Relaxed structures from a DFT study of interstitial Ni at the Si core of the basal 90° Shockley partial in SiC (P63mc)

They can include metastable forms and reference structures, such as a clean host or a free molecule. Learned potentials proposed many of the starting structures, and made any amorphous part.

The defect in the dipole's cell (C448NiSi448, charge +2), relaxed in r2SCAN:
897
Lattice="19.5527 -20.1928 -1.5565 17.7566 20.1928 1.5522 0 0 12.3107" pbc="T T T"
Si 8.975 -2.385 -0.185
C 8.89 -5.502 -0.063
C 17.578 -17.965 -0.013
Si 19.376 -17.34 -0.009
C 19.454 -15.449 -0.01
Si 15.942 -14.79 -0.013
Si 21.246 -14.824 -0.012
C 15.969 -12.904 -0.012
C 21.283 -12.922 -0.013
Si 14.206 -12.27 -0.013
Si 19.513 -12.287 -0.012
Si 24.853 -12.314 -0.02
C 14.204 -10.401 -0.013
C 19.52 -10.396 -0.012
C 24.865 -10.401 -0.015
Si 12.429 -9.786 -0.015
Si 17.743 -9.764 -0.012
Si 23.083 -9.759 -0.013
Si 28.434 -9.77 -0.017
C 12.412 -7.915 -0.019
C 17.72 -7.873 -0.011
C 23.076 -7.846 -0.01
C 28.444 -7.837 -0.011
Si 8.883 -7.349 -0.036
Si 14.171 -7.28 -0.013
Si 19.489 -7.242 -0.01
Si 24.856 -7.206 -0.01
Si 30.237 -7.217 -0.017
C 14.13 -5.405 -0.009
C 19.436 -5.351 -0.009
C 24.829 -5.288 -0.005
C 30.263 -5.293 -0.02
Si 10.645 -4.885 -0.02
Si 5.411 -4.811 -0.021
Si 15.874 -4.748 -0.007
Si 21.199 -4.709 -0.01
Si 32.086 -4.699 -0.011
Si 26.617 -4.634 0.024
C 10.654 -3.055 -0.009
C 5.492 -2.925 -0.019
C 15.774 -2.857 0
C 21.086 -2.812 -0.012
C 32.165 -2.787 -0.016
Si 13.988 -2.254 0.002
Si 3.793 -2.238 0.011
Si 19.262 -2.199 -0.006
Si 24.639 -2.122 0.009
Si 30.383 -2.119 -0.03
C 13.785 -0.366 0.027
C 19.057 -0.313 -0.002
C 36.009 -0.305 -0.001
C 26.565 -2.69 0.078
C 4.056 -0.346 0.071
Si 5.935 0.243 0.123
Si 11.991 0.228 0.07
Si 27.167 0.546 0.332
Si 9.406 0.204 1.201
C 8.073 -3.027 1.362
Si 25.064 0.546 1.408
C 8.968 2.095 1.412
C 20.231 -17.98 1.533
C 22.119 -15.467 1.529
C 16.805 -15.431 1.527
Si 23.922 -14.853 1.521
Si 18.588 -14.805 1.527
C 13.322 -12.884 1.527
C 18.622 -12.912 1.526
C 23.953 -12.941 1.521
Si 16.858 -12.278 1.526
Si 22.179 -12.297 1.525
C 11.549 -10.408 1.526
C 16.859 -10.398 1.526
C 22.19 -10.396 1.526
C 27.54 -10.412 1.522
Si 9.772 -9.801 1.523
Si 15.085 -9.773 1.526
Si 20.408 -9.763 1.527
Si 25.76 -9.762 1.524
C 9.765 -7.94 1.51
C 15.063 -7.893 1.525
C 20.391 -7.863 1.529
C 25.762 -7.836 1.528
Si 11.53 -7.321 1.525
Si 16.824 -7.256 1.528
Si 22.166 -7.23 1.528
Si 27.55 -7.203 1.531
C 6.258 -5.454 1.516
C 11.509 -5.463 1.528
C 16.773 -5.371 1.531
C 22.119 -5.332 1.53
C 27.559 -5.277 1.54
Si 8.03 -4.875 1.457
Si 13.242 -4.785 1.529
Si 18.525 -4.727 1.531
Si 23.889 -4.683 1.531
Si 29.387 -4.673 1.532
C 2.89 -2.871 1.542
C 13.168 -2.896 1.541
C 18.413 -2.833 1.533
C 23.775 -2.782 1.533
C 29.457 -2.764 1.534
Si 6.375 -2.357 1.526
Si 11.396 -2.31 1.525
Si 16.608 -2.217 1.541
Si 21.932 -2.178 1.531
Si 33.122 -2.183 1.526
C 21.696 -0.293 1.531
C 33.349 -0.284 1.504
Si 19.888 0.33 1.54
Si 35.169 0.338 1.527
Si 29.933 0.412 1.5
C 14.382 2.177 1.55
C 19.723 2.221 1.542
C 30.084 2.291 1.546
C 24.908 2.393 1.55
Si 5.184 2.796 1.544
Si 10.753 2.756 1.515
Si 16.151 2.821 1.545
Si 21.461 2.87 1.539
Si 31.866 2.904 1.534
C 5.248 4.696 1.535
C 10.688 4.658 1.53
C 16.067 4.712 1.542
C 21.394 4.752 1.544
C 31.919 4.781 1.542
Si 7.057 5.305 1.508
Si 12.469 5.313 1.539
Si 17.835 5.356 1.542
Si 23.139 5.412 1.549
Si 28.424 5.467 1.544
C 7.077 7.228 1.526
C 12.444 7.224 1.54
C 17.798 7.251 1.543
C 23.117 7.287 1.546
C 28.425 7.324 1.543
Si 10.655 7.848 1.537
Si 16.012 7.868 1.543
Si 21.338 7.892 1.544
Si 26.649 7.924 1.547
C 10.658 9.768 1.542
C 16.007 9.763 1.544
C 21.329 9.767 1.542
C 26.644 9.78 1.537
Si 14.23 10.397 1.544
Si 19.557 10.397 1.543
Si 24.866 10.389 1.539
C 14.253 12.306 1.548
C 19.573 12.287 1.545
C 24.866 12.253 1.535
Si 16.043 12.925 1.547
Si 21.348 12.9 1.542
C 21.391 14.781 1.543
Si 27.661 -2.128 1.579
C 11.156 -0.421 1.592
C 1.346 -0.317 1.552
C 16.392 -0.331 1.558
Si 3.156 0.302 1.568
Si 14.569 0.285 1.582
C 3.354 2.194 1.551
Si 26.649 3.014 1.573
C 26.663 4.853 1.571
C 16.098 14.822 1.55
Si 17.896 15.448 1.55
C 18.007 17.345 1.556
Si 16.262 17.991 1.553
C 28.175 -0.254 1.68
C 6.746 -0.522 1.758
C 8.278 -0.526 2.471
Si 8.809 -2.356 2.905
Si 8.883 -7.336 3.045
C 8.879 -5.478 3.019
Si 10.618 -4.829 3.049
C 26.566 -2.712 3.047
Si 24.67 -2.128 3.04
C 24.421 -0.235 3.013
C 30.775 -0.237 3.021
Si 32.583 0.376 3.047
Si 7.943 2.717 2.971
C 7.954 4.64 3.026
C 17.574 -17.964 3.066
Si 19.374 -17.339 3.069
C 19.452 -15.448 3.067
Si 15.955 -14.775 3.067
Si 21.244 -14.822 3.066
C 15.975 -12.896 3.066
C 21.281 -12.921 3.064
Si 14.208 -12.272 3.067
Si 19.512 -12.287 3.066
Si 24.855 -12.316 3.057
C 14.206 -10.404 3.065
C 19.52 -10.396 3.066
C 24.866 -10.402 3.063
Si 12.432 -9.79 3.063
Si 17.742 -9.766 3.066
Si 23.084 -9.761 3.065
Si 28.433 -9.77 3.063
C 12.418 -7.925 3.059
C 17.719 -7.874 3.067
C 23.075 -7.848 3.067
C 28.443 -7.836 3.072
Si 14.173 -7.281 3.062
Si 19.488 -7.243 3.068
Si 24.856 -7.211 3.067
Si 30.237 -7.221 3.075
C 14.133 -5.406 3.064
C 19.435 -5.353 3.07
C 24.83 -5.296 3.067
C 30.264 -5.296 3.084
Si 5.411 -4.816 3.065
Si 15.873 -4.746 3.07
Si 21.196 -4.711 3.069
Si 26.618 -4.651 3.063
Si 32.091 -4.707 3.074
C 5.497 -2.939 3.073
C 10.576 -2.936 3.056
C 15.771 -2.853 3.077
C 21.08 -2.817 3.069
C 32.181 -2.798 3.079
Si 3.788 -2.248 3.081
Si 13.979 -2.247 3.085
Si 19.259 -2.2 3.073
Si 30.411 -2.137 3.074
C 13.7 -0.366 3.139
C 3.974 -0.35 3.11
C 19.048 -0.316 3.073
C 36.001 -0.303 3.075
Si 5.769 0.24 3.146
Si 0.511 0.322 3.094
Si 17.244 0.311 3.085
Si 22.541 0.366 3.051
C 6.069 2.131 3.067
C 11.662 2.119 3.086
C 17.07 2.204 3.082
C 22.352 2.25 3.08
C 32.707 2.261 3.075
C 27.522 2.367 3.14
Si 2.491 2.831 3.093
Si 13.452 2.781 3.089
Si 18.82 2.845 3.078
Si 24.058 2.945 3.096
Si 34.496 2.878 3.075
Si 29.281 3 3.068
C 13.377 4.68 3.08
C 18.74 4.731 3.08
C 24.028 4.807 3.099
C 29.293 4.841 3.082
Si 9.759 5.276 3.064
Si 15.155 5.334 3.082
Si 20.495 5.378 3.082
Si 31.069 5.441 3.078
Si 25.775 5.458 3.103
C 9.758 7.205 3.075
C 15.122 7.237 3.082
C 20.462 7.264 3.082
C 25.768 7.317 3.089
Si 7.978 7.857 3.069
Si 13.333 7.856 3.081
Si 18.681 7.879 3.081
Si 23.99 7.912 3.084
Si 29.309 7.927 3.081
C 13.333 9.764 3.083
C 18.672 9.765 3.082
C 23.983 9.774 3.079
Si 11.554 10.411 3.081
Si 16.899 10.397 3.083
Si 22.21 10.394 3.081
C 11.57 12.339 3.085
C 16.92 12.296 3.085
C 22.217 12.272 3.08
Si 13.369 12.944 3.085
Si 18.702 12.917 3.084
Si 23.991 12.872 3.073
C 13.413 14.85 3.087
C 18.755 14.807 3.087
Si 20.542 15.427 3.085
Si 15.227 15.462 3.088
C 15.329 17.365 3.09
Si 18.916 17.978 3.095
Si 11.82 0.219 3.187
Si 27.634 0.559 3.239
Si 8.341 0.213 4.293
C 8.059 -3.006 4.495
Si 30.192 0.598 4.516
C 8.796 2.081 4.502
C 20.23 -17.979 4.607
C 22.119 -15.465 4.603
C 16.803 -15.433 4.606
Si 23.921 -14.851 4.596
Si 18.588 -14.806 4.607
C 13.322 -12.887 4.607
C 18.622 -12.913 4.605
C 23.953 -12.94 4.596
Si 16.858 -12.278 4.607
Si 22.179 -12.297 4.602
C 11.549 -10.407 4.602
C 16.859 -10.397 4.606
C 22.19 -10.396 4.604
C 27.539 -10.414 4.599
Si 9.773 -9.802 4.598
Si 15.084 -9.772 4.604
Si 20.409 -9.762 4.605
Si 25.76 -9.762 4.602
C 9.766 -7.942 4.583
C 15.062 -7.89 4.603
C 20.392 -7.861 4.606
C 25.76 -7.835 4.607
Si 11.528 -7.319 4.589
Si 16.823 -7.255 4.606
Si 22.168 -7.228 4.606
Si 27.543 -7.196 4.612
C 6.258 -5.461 4.597
C 11.508 -5.457 4.581
C 16.772 -5.371 4.608
C 22.125 -5.327 4.607
C 27.534 -5.252 4.622
Si 8.022 -4.866 4.556
Si 13.248 -4.796 4.603
Si 18.524 -4.727 4.609
Si 23.9 -4.678 4.605
Si 29.343 -4.642 4.615
C 2.893 -2.865 4.621
C 13.183 -2.917 4.612
C 18.411 -2.834 4.612
C 23.81 -2.768 4.596
C 29.364 -2.658 4.612
Si 11.415 -2.363 4.626
Si 6.378 -2.298 4.609
Si 16.609 -2.217 4.616
Si 21.942 -2.176 4.601
Si 33.139 -2.187 4.608
Si 27.341 -2.142 4.64
C 1.36 -0.318 4.641
C 16.406 -0.331 4.623
C 21.696 -0.294 4.581
C 33.356 -0.285 4.605
Si 14.594 0.287 4.64
Si 19.886 0.329 4.602
Si 35.174 0.339 4.616
Si 25.095 0.419 4.611
C 3.368 2.188 4.634
C 14.398 2.18 4.623
C 19.719 2.221 4.616
C 24.951 2.299 4.632
C 30.13 2.399 4.617
Si 10.683 2.683 4.598
Si 5.205 2.781 4.628
Si 16.159 2.824 4.62
Si 21.454 2.871 4.617
Si 31.911 2.959 4.615
C 10.655 4.618 4.61
C 5.256 4.686 4.615
C 16.072 4.713 4.619
C 21.392 4.753 4.621
C 26.661 4.841 4.642
C 31.937 4.814 4.619
Si 7.064 5.291 4.587
Si 12.452 5.293 4.616
Si 17.837 5.357 4.62
Si 23.133 5.426 4.626
Si 28.423 5.457 4.631
C 7.08 7.22 4.604
C 12.436 7.213 4.618
C 17.799 7.251 4.62
C 23.113 7.295 4.623
C 28.426 7.318 4.622
Si 10.653 7.849 4.614
Si 16.013 7.868 4.62
Si 21.336 7.895 4.621
Si 26.65 7.923 4.624
C 10.658 9.769 4.618
C 16.008 9.764 4.621
C 21.327 9.769 4.62
C 26.644 9.778 4.615
Si 14.231 10.399 4.62
Si 19.556 10.398 4.621
Si 24.867 10.39 4.617
C 14.253 12.308 4.622
C 19.572 12.287 4.622
C 24.867 12.257 4.612
Si 16.043 12.926 4.623
Si 21.347 12.899 4.62
C 16.098 14.823 4.625
C 21.39 14.78 4.622
Si 17.897 15.449 4.626
C 18.006 17.349 4.632
Si 16.26 17.991 4.629
C 6.595 -0.402 4.688
C 26.908 -0.244 4.702
Si 3.184 0.298 4.667
Si 26.653 2.995 4.681
C 11.025 -0.534 4.835
C 9.484 -0.554 5.512
Ni 28.684 -0.471 5.545
Si 8.975 -2.385 5.97
C 17.579 -17.965 6.142
Si 19.377 -17.34 6.147
C 19.455 -15.449 6.145
Si 15.943 -14.789 6.146
Si 21.246 -14.823 6.144
C 15.969 -12.904 6.144
C 21.283 -12.922 6.142
Si 14.207 -12.269 6.144
Si 19.513 -12.287 6.143
Si 24.853 -12.314 6.135
C 14.204 -10.4 6.142
C 19.52 -10.396 6.143
C 24.865 -10.401 6.141
Si 12.429 -9.785 6.141
Si 17.743 -9.764 6.144
Si 23.083 -9.76 6.143
Si 28.433 -9.771 6.139
C 12.412 -7.915 6.136
C 17.72 -7.873 6.144
C 23.075 -7.848 6.145
C 28.443 -7.837 6.146
Si 8.883 -7.349 6.12
Si 14.171 -7.28 6.143
Si 19.489 -7.242 6.145
Si 24.855 -7.21 6.146
Si 30.238 -7.223 6.141
C 8.89 -5.502 6.092
C 14.13 -5.405 6.146
C 19.436 -5.351 6.147
C 30.266 -5.3 6.14
Si 10.645 -4.885 6.136
Si 5.41 -4.811 6.134
Si 15.874 -4.748 6.148
Si 21.199 -4.71 6.146
Si 32.097 -4.717 6.147
C 10.654 -3.055 6.146
C 5.492 -2.925 6.136
C 21.086 -2.812 6.143
C 32.193 -2.809 6.145
Si 19.261 -2.199 6.149
C 24.249 -0.26 6.106
C 30.671 -0.256 6.124
Si 22.483 0.355 6.127
Si 32.557 0.382 6.138
C 11.689 2.12 6.141
Si 7.954 2.721 6.09
C 7.958 4.644 6.125
Si 9.759 5.279 6.144
Si 7.978 7.857 6.146
C 24.826 -5.293 6.151
Si 26.612 -4.642 6.185
C 15.774 -2.857 6.155
C 26.551 -2.697 6.238
Si 13.988 -2.254 6.158
Si 3.793 -2.238 6.166
Si 30.422 -2.188 6.154
Si 24.632 -2.128 6.167
C 13.785 -0.367 6.182
C 4.055 -0.346 6.226
C 19.056 -0.313 6.152
C 36.01 -0.305 6.15
Si 11.991 0.228 6.226
Si 0.506 0.323 6.168
Si 17.238 0.311 6.165
C 6.099 2.14 6.183
C 17.067 2.203 6.162
C 22.344 2.248 6.151
C 32.697 2.26 6.154
C 27.493 2.413 6.241
Si 2.489 2.834 6.167
Si 13.464 2.793 6.153
Si 18.82 2.843 6.158
Si 34.494 2.876 6.159
Si 24.051 2.951 6.159
Si 29.258 2.964 6.191
C 13.382 4.687 6.155
C 18.74 4.729 6.159
C 24.025 4.811 6.158
C 29.293 4.824 6.169
Si 15.159 5.337 6.156
Si 20.496 5.377 6.16
Si 31.064 5.436 6.164
Si 25.775 5.458 6.179
C 9.759 7.208 6.152
C 15.124 7.239 6.158
C 20.463 7.263 6.16
C 25.768 7.316 6.165
Si 13.334 7.855 6.156
Si 18.681 7.879 6.16
Si 23.99 7.912 6.162
Si 29.31 7.929 6.159
C 13.335 9.762 6.158
C 18.672 9.765 6.16
C 23.983 9.774 6.157
Si 11.557 10.405 6.158
Si 16.899 10.397 6.16
Si 22.209 10.394 6.158
C 11.576 12.326 6.163
C 16.919 12.297 6.162
C 22.217 12.272 6.158
Si 13.373 12.937 6.163
Si 18.702 12.918 6.162
Si 23.991 12.869 6.152
C 13.422 14.841 6.165
C 18.755 14.809 6.164
Si 20.542 15.43 6.163
Si 15.232 15.459 6.166
C 15.339 17.362 6.169
Si 18.918 17.979 6.175
Si 5.935 0.243 6.278
Si 27.128 0.647 6.604
Si 9.406 0.204 7.356
C 8.073 -3.027 7.517
Si 8.03 -4.875 7.612
Si 25.04 0.548 7.579
C 8.968 2.095 7.568
C 20.232 -17.98 7.689
C 22.119 -15.467 7.684
C 16.806 -15.432 7.682
Si 23.922 -14.853 7.677
Si 18.588 -14.806 7.683
C 13.325 -12.881 7.683
C 18.623 -12.912 7.682
C 23.953 -12.941 7.676
Si 16.858 -12.278 7.682
Si 22.179 -12.297 7.68
C 11.549 -10.407 7.681
C 16.859 -10.397 7.682
C 22.19 -10.396 7.682
C 27.54 -10.412 7.677
Si 9.772 -9.801 7.678
Si 15.085 -9.773 7.682
Si 20.408 -9.763 7.683
Si 25.76 -9.762 7.68
C 9.765 -7.94 7.666
C 15.063 -7.892 7.68
C 20.391 -7.863 7.684
C 25.762 -7.836 7.684
Si 11.529 -7.321 7.681
Si 16.824 -7.255 7.683
Si 22.165 -7.23 7.684
Si 27.548 -7.202 7.689
C 6.257 -5.454 7.671
C 11.509 -5.462 7.684
C 16.773 -5.371 7.686
C 22.118 -5.332 7.686
C 27.557 -5.274 7.7
Si 13.242 -4.785 7.684
Si 18.525 -4.727 7.686
Si 23.888 -4.684 7.688
Si 29.387 -4.68 7.696
C 2.89 -2.871 7.697
C 13.168 -2.896 7.696
C 18.413 -2.833 7.689
C 23.774 -2.784 7.69
C 29.463 -2.776 7.701
Si 6.374 -2.357 7.681
Si 11.396 -2.31 7.681
Si 16.608 -2.217 7.696
Si 21.932 -2.178 7.687
Si 33.134 -2.188 7.691
C 11.156 -0.421 7.747
C 1.345 -0.317 7.707
C 16.393 -0.331 7.713
C 21.697 -0.293 7.683
C 33.366 -0.288 7.665
Si 3.156 0.303 7.723
Si 14.569 0.285 7.738
Si 19.888 0.33 7.694
Si 35.178 0.338 7.684
Si 29.96 0.412 7.728
C 3.353 2.194 7.706
C 14.382 2.177 7.705
C 19.723 2.221 7.696
C 30.085 2.29 7.712
C 24.9 2.398 7.711
Si 5.184 2.796 7.699
Si 10.753 2.756 7.67
Si 16.151 2.821 7.701
Si 21.46 2.87 7.696
Si 31.866 2.904 7.705
C 5.248 4.696 7.69
C 10.688 4.658 7.686
C 16.067 4.712 7.697
C 21.394 4.752 7.7
C 31.921 4.781 7.699
C 26.657 4.872 7.734
Si 7.057 5.305 7.663
Si 12.469 5.313 7.694
Si 17.835 5.356 7.698
Si 23.139 5.414 7.707
Si 28.423 5.472 7.706
C 7.077 7.227 7.681
C 12.444 7.224 7.696
C 17.798 7.25 7.698
C 23.118 7.288 7.702
C 28.425 7.329 7.697
Si 10.655 7.848 7.693
Si 16.012 7.868 7.698
Si 21.338 7.892 7.699
Si 26.648 7.926 7.703
C 10.659 9.768 7.697
C 16.008 9.763 7.699
C 21.328 9.768 7.698
C 26.643 9.781 7.693
Si 14.231 10.396 7.699
Si 19.557 10.397 7.699
Si 24.866 10.389 7.695
C 14.253 12.305 7.702
C 19.572 12.287 7.7
C 24.866 12.254 7.69
Si 16.043 12.925 7.702
Si 21.348 12.901 7.697
C 16.098 14.822 7.705
C 21.39 14.782 7.698
Si 17.897 15.447 7.705
C 18.007 17.345 7.711
Si 16.264 17.99 7.709
Si 27.656 -2.121 7.756
Si 26.639 3.037 7.774
C 6.746 -0.522 7.913
C 28.171 -0.249 7.865
C 8.278 -0.526 8.627
Si 8.809 -2.356 9.06
Si 7.943 2.717 9.126
C 17.576 -17.965 9.222
Si 19.372 -17.339 9.225
C 19.452 -15.448 9.222
Si 15.952 -14.778 9.222
Si 21.244 -14.822 9.221
C 15.976 -12.897 9.222
C 21.281 -12.921 9.219
Si 14.21 -12.272 9.223
Si 19.512 -12.287 9.221
Si 24.855 -12.316 9.213
C 14.206 -10.403 9.221
C 19.52 -10.396 9.222
C 24.866 -10.402 9.218
Si 12.432 -9.79 9.219
Si 17.742 -9.766 9.222
Si 23.084 -9.76 9.22
Si 28.433 -9.769 9.219
C 12.418 -7.925 9.214
C 17.719 -7.874 9.223
C 23.076 -7.847 9.222
C 28.443 -7.836 9.228
Si 8.883 -7.336 9.2
Si 14.173 -7.281 9.218
Si 19.488 -7.243 9.223
Si 24.857 -7.207 9.223
Si 30.238 -7.22 9.233
C 8.879 -5.478 9.175
C 14.133 -5.406 9.219
C 19.435 -5.353 9.225
C 24.831 -5.292 9.223
C 30.266 -5.299 9.244
Si 5.411 -4.816 9.22
Si 10.618 -4.829 9.204
Si 15.873 -4.746 9.225
Si 21.197 -4.711 9.225
Si 32.093 -4.709 9.232
Si 26.619 -4.635 9.229
C 5.497 -2.939 9.228
C 10.576 -2.936 9.211
C 15.771 -2.853 9.233
C 21.08 -2.816 9.225
C 32.188 -2.808 9.237
C 26.572 -2.694 9.226
Si 3.788 -2.248 9.236
Si 13.979 -2.247 9.24
Si 19.26 -2.2 9.229
Si 24.676 -2.127 9.198
Si 30.421 -2.126 9.237
C 19.049 -0.315 9.228
C 30.832 -0.255 9.194
C 36.004 -0.304 9.233
C 24.403 -0.24 9.159
Si 17.244 0.312 9.241
Si 22.539 0.363 9.207
Si 32.578 0.362 9.219
C 6.069 2.131 9.222
C 11.662 2.119 9.241
C 17.07 2.204 9.237
C 22.348 2.249 9.238
C 32.712 2.254 9.232
Si 2.491 2.831 9.248
Si 13.452 2.781 9.245
Si 18.82 2.845 9.234
Si 34.492 2.875 9.234
Si 29.275 3.009 9.249
C 7.954 4.64 9.181
C 13.377 4.68 9.236
C 18.74 4.73 9.236
C 29.298 4.853 9.236
Si 9.759 5.276 9.22
Si 15.156 5.334 9.237
Si 20.495 5.377 9.238
Si 31.071 5.443 9.238
C 9.758 7.205 9.23
C 15.122 7.237 9.237
C 20.462 7.264 9.238
C 25.766 7.322 9.248
Si 7.978 7.857 9.224
Si 13.333 7.856 9.237
Si 18.681 7.879 9.237
Si 23.989 7.914 9.241
Si 29.311 7.927 9.237
C 13.333 9.764 9.239
C 18.672 9.765 9.237
C 23.982 9.775 9.235
Si 11.555 10.409 9.237
Si 16.899 10.397 9.238
Si 22.209 10.395 9.236
C 11.571 12.336 9.242
C 16.92 12.296 9.24
C 22.217 12.273 9.235
Si 13.371 12.939 9.242
Si 18.701 12.917 9.24
Si 23.99 12.872 9.229
C 13.417 14.842 9.245
C 18.755 14.807 9.242
Si 20.542 15.428 9.24
Si 15.23 15.459 9.245
C 15.337 17.362 9.248
C 13.7 -0.366 9.295
C 3.973 -0.35 9.266
Si 5.768 0.24 9.302
Si 11.82 0.219 9.342
Si 0.511 0.321 9.25
C 27.523 2.378 9.296
Si 24.055 2.942 9.262
C 24.026 4.808 9.257
Si 25.772 5.465 9.267
Si 18.916 17.978 9.251
Si 27.879 0.573 9.606
Si 8.341 0.213 10.448
Si 29.979 0.541 10.636
C 9.766 -7.942 10.739
Si 11.528 -7.319 10.744
C 11.508 -5.457 10.737
Si 8.022 -4.866 10.711
C 8.059 -3.006 10.651
C 21.696 -0.294 10.738
C 8.796 2.081 10.658
Si 7.064 5.291 10.743
C 20.23 -17.979 10.763
C 22.119 -15.465 10.759
C 16.803 -15.434 10.761
Si 23.921 -14.851 10.752
Si 18.587 -14.807 10.762
C 13.322 -12.888 10.761
C 18.622 -12.913 10.761
C 23.953 -12.94 10.752
Si 16.858 -12.278 10.761
Si 22.179 -12.297 10.757
C 11.549 -10.408 10.758
C 16.859 -10.397 10.761
C 22.19 -10.395 10.759
C 27.539 -10.413 10.754
Si 9.773 -9.802 10.753
Si 15.085 -9.772 10.76
Si 20.409 -9.762 10.76
Si 25.76 -9.76 10.758
C 15.062 -7.89 10.759
C 20.393 -7.86 10.761
C 25.761 -7.833 10.762
Si 16.823 -7.255 10.761
Si 22.169 -7.226 10.761
Si 27.544 -7.191 10.766
C 6.258 -5.46 10.752
C 16.772 -5.371 10.764
C 22.126 -5.326 10.763
C 27.536 -5.249 10.777
Si 13.248 -4.796 10.758
Si 18.524 -4.727 10.764
Si 23.901 -4.675 10.761
Si 29.341 -4.619 10.766
C 2.893 -2.865 10.777
C 13.183 -2.917 10.768
C 18.411 -2.834 10.768
C 23.811 -2.767 10.753
C 29.339 -2.634 10.763
Si 11.415 -2.363 10.781
Si 6.378 -2.298 10.764
Si 16.609 -2.217 10.772
Si 21.945 -2.175 10.758
Si 33.137 -2.182 10.767
Si 27.384 -2.076 10.818
C 6.595 -0.402 10.843
C 1.359 -0.318 10.798
C 16.407 -0.331 10.779
C 33.368 -0.286 10.767
Si 3.183 0.298 10.823
Si 14.594 0.287 10.795
Si 19.887 0.329 10.758
Si 35.169 0.338 10.775
Si 25.106 0.393 10.751
C 3.368 2.188 10.79
C 14.398 2.18 10.778
C 19.717 2.22 10.772
C 24.953 2.288 10.786
C 30.14 2.39 10.773
Si 10.683 2.683 10.754
Si 5.205 2.781 10.783
Si 16.159 2.824 10.776
Si 21.453 2.87 10.774
Si 31.896 2.942 10.772
Si 26.658 2.984 10.823
C 10.655 4.618 10.765
C 5.256 4.686 10.77
C 16.072 4.713 10.775
C 21.39 4.753 10.777
C 26.66 4.838 10.802
C 31.939 4.809 10.773
Si 12.452 5.293 10.771
Si 17.837 5.357 10.775
Si 23.132 5.425 10.783
Si 28.422 5.458 10.784
C 7.08 7.22 10.759
C 12.436 7.213 10.773
C 17.799 7.251 10.776
C 23.113 7.295 10.78
C 28.424 7.32 10.777
Si 10.653 7.849 10.77
Si 16.013 7.868 10.775
Si 21.335 7.895 10.777
Si 26.65 7.925 10.782
C 10.658 9.769 10.774
C 16.008 9.764 10.776
C 21.327 9.769 10.775
C 26.643 9.78 10.771
Si 14.231 10.398 10.777
Si 19.556 10.398 10.776
Si 24.867 10.391 10.772
C 14.254 12.307 10.78
C 19.571 12.287 10.778
C 24.867 12.258 10.767
Si 16.044 12.925 10.78
Si 21.347 12.9 10.776
C 16.099 14.822 10.783
C 21.39 14.78 10.777
Si 17.897 15.448 10.783
C 18.008 17.348 10.789
Si 16.262 17.991 10.788
C 26.884 -0.237 10.937
C 11.025 -0.534 10.991
C 9.484 -0.554 11.668
C 30.648 -0.221 12.237
Si 7.954 2.721 12.245
C 24.24 -0.26 12.262
Si 0.504 0.323 12.325
Si 17.238 0.311 12.321
Si 22.484 0.354 12.287
Si 32.506 0.373 12.276
C 6.099 2.14 12.339
C 11.689 2.12 12.297
C 17.067 2.203 12.318
C 22.343 2.247 12.308
C 32.699 2.256 12.308
Si 2.488 2.834 12.323
Si 13.464 2.793 12.308
Si 18.819 2.842 12.314
Si 24.054 2.943 12.306
Si 34.488 2.872 12.312
Si 29.268 2.961 12.319
C 7.958 4.644 12.28
C 13.382 4.687 12.311
C 18.739 4.729 12.315
C 24.025 4.807 12.313
C 29.291 4.823 12.321
Si 9.759 5.279 12.299
Si 15.158 5.337 12.312
Si 20.495 5.376 12.316
Si 31.064 5.433 12.312
Si 25.775 5.454 12.331
C 9.759 7.208 12.307
C 15.124 7.238 12.313
C 20.462 7.263 12.316
C 25.768 7.314 12.322
Si 7.978 7.857 12.301
Si 13.334 7.855 12.311
Si 18.681 7.879 12.315
Si 23.99 7.911 12.318
Si 29.311 7.927 12.314
C 13.335 9.762 12.314
C 18.672 9.765 12.315
C 23.983 9.773 12.312
Si 11.557 10.406 12.314
Si 16.899 10.397 12.316
Si 22.21 10.394 12.314
C 11.577 12.326 12.319
C 16.92 12.296 12.318
C 22.217 12.271 12.313
Si 13.372 12.94 12.32
Si 18.702 12.918 12.317
Si 23.991 12.869 12.308
C 13.421 14.844 12.324
C 18.755 14.809 12.32
Si 20.542 15.43 12.319
Si 15.231 15.46 12.323
C 15.339 17.361 12.326
Si 18.918 17.979 12.331
C 27.513 2.358 12.373
